Relaxed structures: Pnma PbBi2S4(001) on P4mm BaTiO3(100)

1 cell of PbBi2S4(001) on 3 of BaTiO3(100), with [010] along [001]; the film is strained by +1.5% and −1.1% in the plane and +0.2% along its normal. The learned potential PET-MAD placed the film on the substrate, for up to three pairs of terminations. DFT then relaxed up to 6 Å on each side of the interface, with the rest of the substrate held and the rest of the film rigid, and the same atoms of each slab alone.

The interface (15 Ba, 16 Bi, 45 O, 8 Pb, 32 S and 15 Ti atoms), relaxed in r2SCAN+rVV10:
131
Lattice="0 4.0379 0 -11.9285 0 0 0 0 61.44" pbc="T T F"
Ba -11.919 0.02 6.831
Ba -7.943 0.02 6.831
Ba -3.966 0.02 6.831
O -9.947 1.968 6.786
O -5.971 1.968 6.786
O -1.995 1.968 6.786
O -7.961 1.98 8.697
O -3.985 1.98 8.697
O -0.009 1.98 8.697
Ti -9.925 2.074 8.679
Ti -5.949 2.074 8.679
Ti -1.972 2.074 8.679
O -9.943 3.969 8.689
O -5.966 3.969 8.689
O -1.99 3.969 8.689
Ba -11.925 0.014 10.737
Ba -7.949 0.014 10.737
Ba -3.973 0.014 10.737
O -9.943 1.972 10.726
O -5.966 1.972 10.726
O -1.99 1.972 10.726
O -7.952 1.974 12.697
O -3.976 1.974 12.697
O 0 1.974 12.697
Ti -9.94 2.087 12.697
Ti -5.964 2.087 12.697
Ti -1.988 2.087 12.697
O -9.94 3.953 12.697
O -5.964 3.953 12.697
O -1.988 3.953 12.697
Ba -7.952 0.013 14.685
Ba -3.976 0.013 14.685
Ba 0 0.013 14.685
O -9.94 1.974 14.685
O -5.964 1.974 14.685
O -1.988 1.974 14.685
O -7.952 1.974 16.673
O -3.976 1.974 16.673
O 0 1.974 16.673
Ti -9.94 2.087 16.673
Ti -5.964 2.087 16.673
Ti -1.988 2.087 16.673
O -9.94 3.953 16.673
O -5.964 3.953 16.673
O -1.988 3.953 16.673
Ba -7.952 0.013 18.661
Ba -3.976 0.013 18.661
Ba 0 0.013 18.661
O -9.94 1.974 18.661
O -5.964 1.974 18.661
O -1.988 1.974 18.661
O -7.977 1.968 20.644
Ti -9.883 2.097 20.641
Ti -5.911 2.1 20.627
O -9.948 3.943 20.637
O -4.023 1.965 20.653
O -0.042 1.97 20.65
Ti -1.936 2.096 20.651
O -5.974 3.942 20.653
O -2.008 3.941 20.652
O -9.946 1.958 22.606
O -2.038 1.96 22.639
Ba -11.903 0.015 22.654
Ba -7.944 0.017 22.665
Ba -3.953 0.01 22.689
O -5.982 1.97 22.661
O -0.03 1.969 24.525
O -8.006 1.935 24.633
Ti -9.883 2.126 24.56
Ti -5.965 2.103 24.561
Ti -1.822 2.1 24.589
O -9.935 3.909 24.574
O -2.034 3.921 24.629
O -4.084 1.915 24.748
O -6.002 3.921 24.655
Pb -3.929 0.082 26.611
Bi -8.044 0.069 27.133
S -10.049 1.944 27.083
S -1.91 1.976 27.137
S -6.141 1.943 27.21
Bi -0.05 0.372 28.032
S -4.171 4.004 29.632
S -8.12 4.022 29.734
S -11.912 1.919 30.088
Bi -6.124 1.984 30.136
Bi -2.735 1.931 31.354
Pb -10.894 3.95 31.934
S -5.017 1.947 32.62
S -1.669 3.962 32.832
S -7.632 3.962 33.89
S -10.983 1.946 34.099
Pb -4.927 3.95 34.781
Bi -8.677 1.961 35.423
Bi -0.722 3.965 35.537
S -2.556 1.949 35.67
S -5.948 1.96 36.799
S -9.758 3.953 37.198
S -1.225 3.964 38.325
Bi -3.058 1.947 38.458
Bi -7.031 3.948 38.573
Pb -10.783 1.965 39.216
S -4.725 3.966 39.899
S -8.077 1.949 40.108
S -2.111 1.948 41.163
S -10.692 3.968 41.373
Pb -4.815 1.964 42.061
Bi -1.07 3.953 42.699
Bi -9.022 1.946 42.81
S -7.19 3.966 42.948
S -3.792 3.951 44.073
S -11.911 1.957 44.473
S -8.52 1.95 45.602
Bi -6.689 3.966 45.738
Bi -2.712 1.963 45.849
Pb -10.894 3.95 46.486
S -5.017 1.947 47.171
S -1.669 3.962 47.384
S -7.632 3.962 48.441
S -10.983 1.946 48.65
Pb -4.927 3.95 49.333
Bi -8.699 1.944 49.874
S -2.59 1.943 50.176
Bi -0.815 3.96 50.286
S -5.875 1.943 51.313
S -9.928 3.964 51.715
Bi -3.457 1.947 52.9
S -1.365 3.96 52.961
Bi -7.03 3.962 53.24
Pb -10.691 1.945 53.495
S -4.717 3.965 54.402
S -8.149 1.945 54.653

The strained slab of Pnma PbBi2S4(001) alone (16 Bi, 8 Pb and 32 S atoms), relaxed in r2SCAN+rVV10:
56
Lattice="0 4.0379 0 -11.9285 0 0 0 0 43.2" pbc="T T F"
S -2.234 1.923 7.59
S -10.707 3.94 7.851
Pb -4.788 1.922 8.749
Bi -1.11 3.94 8.988
S -7.363 3.939 9.288
Bi -9.461 1.921 9.361
S -4.012 3.941 10.525
S -11.891 1.923 10.927
Bi -6.82 3.938 11.984
S -8.616 1.922 12.083
Bi -2.782 1.922 12.364
Pb -10.946 3.929 12.902
S -5.069 1.926 13.587
S -1.721 3.941 13.799
S -7.684 3.941 14.857
S -11.035 1.924 15.066
Pb -4.98 3.929 15.748
Bi -8.73 1.94 16.39
Bi -0.774 3.943 16.504
S -2.608 1.927 16.637
S -6 1.938 17.766
S -9.811 3.932 18.165
S -1.277 3.942 19.292
Bi -3.111 1.926 19.425
Bi -7.083 3.926 19.541
Pb -10.835 1.944 20.183
S -4.777 3.945 20.867
S -8.129 1.928 21.075
S -2.163 1.926 22.131
S -10.744 3.947 22.34
Pb -4.868 1.942 23.028
Bi -1.122 3.932 23.666
Bi -9.074 1.925 23.777
S -7.243 3.945 23.915
S -3.844 3.93 25.04
S -0.035 1.935 25.441
S -8.573 1.928 26.57
Bi -6.742 3.945 26.705
Bi -2.764 1.942 26.817
Pb -10.946 3.929 27.453
S -5.069 1.926 28.139
S -1.721 3.941 28.351
S -7.684 3.941 29.409
S -11.035 1.924 29.617
Pb -4.98 3.929 30.3
Bi -8.751 1.923 30.841
S -2.642 1.921 31.143
Bi -0.868 3.938 31.253
S -5.927 1.922 32.28
S -9.98 3.943 32.682
Bi -3.509 1.926 33.867
S -1.417 3.939 33.928
Bi -7.082 3.941 34.207
Pb -10.743 1.924 34.462
S -4.769 3.943 35.369
S -8.201 1.923 35.62

The interface (15 Ba, 16 Bi, 45 O, 8 Pb, 32 S and 15 Ti atoms), relaxed in r2SCAN+rVV10:
131
Lattice="0 4.0379 0 -11.9285 0 0 0 0 64" pbc="T T F"
O -11.832 1.929 7.671
O -7.856 1.929 7.671
O -3.88 1.929 7.671
O -9.893 3.887 7.693
O -5.917 3.887 7.693
O -1.941 3.887 7.693
Ti -10.016 2.096 7.803
Ti -6.04 2.096 7.803
Ti -2.064 2.096 7.803
Ba -7.971 0.009 9.604
Ba -3.995 0.009 9.604
Ba -0.019 0.009 9.604
O -9.918 1.966 9.684
O -5.942 1.966 9.684
O -1.965 1.966 9.684
O -11.88 1.962 11.671
O -7.904 1.962 11.671
O -3.928 1.962 11.671
Ti -10.009 2.101 11.689
Ti -6.033 2.101 11.689
Ti -2.057 2.101 11.689
O -9.921 3.935 11.674
O -5.945 3.935 11.674
O -1.969 3.935 11.674
Ba -7.952 0.013 13.657
Ba -3.976 0.013 13.657
Ba 0 0.013 13.657
O -9.94 1.974 13.657
O -5.964 1.974 13.657
O -1.988 1.974 13.657
O -7.952 1.974 15.645
O -3.976 1.974 15.645
O 0 1.974 15.645
Ti -9.94 2.087 15.645
Ti -5.964 2.087 15.645
Ti -1.988 2.087 15.645
O -9.94 3.953 15.645
O -5.964 3.953 15.645
O -1.988 3.953 15.645
Ba -7.952 0.013 17.633
Ba -3.976 0.013 17.633
Ba 0 0.013 17.633
O -9.94 1.974 17.633
O -5.964 1.974 17.633
O -1.988 1.974 17.633
O -7.952 1.974 19.621
O -3.976 1.974 19.621
O 0 1.974 19.621
Ti -9.94 2.087 19.621
Ti -5.964 2.087 19.621
Ti -1.988 2.087 19.621
O -9.94 3.953 19.621
O -5.964 3.953 19.621
O -1.988 3.953 19.621
Ba -11.87 0.01 21.616
Ba -7.949 0.005 21.6
Ba -4.05 0.01 21.621
O -9.979 1.966 21.561
O -5.921 1.972 21.57
O -1.987 1.99 21.675
Ti -2.001 2.083 23.522
O -7.937 1.975 23.56
O -9.961 3.961 23.592
O -5.955 3.961 23.622
O -3.906 1.96 23.698
O -0.068 1.959 23.716
Ti -9.933 2.063 23.664
Ti -6.011 2.062 23.698
O -1.981 3.949 23.757
O -9.857 1.958 25.453
O -6.003 1.969 25.526
Ba -11.901 0.002 25.649
Ba -7.978 0.003 25.603
Ba -4.006 4.029 25.623
O -2.068 1.98 26.211
S -11.18 2.034 28.245
Pb -2.087 2.012 28.445
S -7.91 0.005 28.804
S -4.294 0.003 28.861
Bi -6.096 2.021 29.488
Bi -10.319 0.016 29.847
S -1.324 0.016 31.162
S -9.375 2.033 31.649
S -5.665 2.027 32.113
Bi -3.776 0.02 32.708
Bi -0.07 2.032 32.772
Pb -8.298 0.026 33.472
S -2.421 2.028 34.157
S -11.002 0.014 34.369
S -5.036 0.013 35.427
S -8.387 2.03 35.636
Pb -2.332 0.025 36.318
Bi -6.082 2.014 36.96
Bi -10.055 0.011 37.074
S -11.889 2.027 37.207
S -3.352 2.016 38.336
S -7.163 0.022 38.735
S -10.557 0.012 39.862
Bi -0.463 2.028 39.995
Bi -4.435 0.028 40.111
Pb -8.187 2.011 40.753
S -2.129 0.009 41.437
S -5.481 2.026 41.645
S -11.443 2.028 42.701
S -8.096 0.008 42.91
Pb -2.22 2.012 43.598
Bi -10.403 0.022 44.236
Bi -6.426 2.029 44.347
S -4.595 0.009 44.485
S -1.196 0.024 45.61
S -9.315 2.019 46.011
S -5.925 2.026 47.139
Bi -4.094 0.009 47.275
Bi -0.116 2.013 47.386
Pb -8.298 0.026 48.023
S -2.421 2.028 48.709
S -11.002 0.014 48.921
S -5.036 0.013 49.978
S -8.387 2.03 50.188
Pb -2.332 0.025 50.87
Bi -6.103 2.032 51.411
S -11.923 2.033 51.713
Bi -10.148 0.016 51.824
S -3.279 2.033 52.85
S -7.332 0.011 53.252
Bi -0.861 2.028 54.438
S -10.697 0.015 54.498
Bi -4.434 0.013 54.777
Pb -8.095 2.031 55.032
S -2.121 0.011 55.939
S -5.553 2.031 56.19
